Relaxed surfaces of GeSSe (P21/c)

Miller indices refer to the conventional cell with roughly a = 6.3 Å, b = 8.3 Å, c = 6.0 Å, beta = 101.5°. A slab's termination, or an adsorbate's site, needn't be the most stable one. Unless it was free, the lattice is the bulk crystal's, which may come from another functional.

A (100) slab (8 Ge, 8 S and 8 Se atoms), relaxed in r2SCAN+D4:
24
Lattice="6.0002 0 0 0 8.4853 0 0 0 23.1575" pbc="T T F"
S 2.227 1.202 6.932
S 5.227 3.04 6.932
Se 2.15 5.141 6.949
Se 5.15 7.587 6.949
Ge 4.307 1.179 7.72
Ge 1.307 3.064 7.72
Ge 2.525 5.422 9.267
Ge 5.525 7.306 9.267
Se 4.692 0.902 10.042
Se 1.692 3.341 10.042
S 4.611 5.435 10.042
S 1.611 7.293 10.042
S 1.132 1.192 13.116
S 4.132 3.05 13.116
Se 1.051 5.144 13.116
Se 4.051 7.584 13.116
Ge 3.218 1.179 13.891
Ge 0.218 3.063 13.891
Ge 1.436 5.421 15.437
Ge 4.436 7.306 15.437
Se 3.593 0.898 16.209
Se 0.593 3.344 16.209
S 3.516 5.445 16.226
S 0.516 7.283 16.226
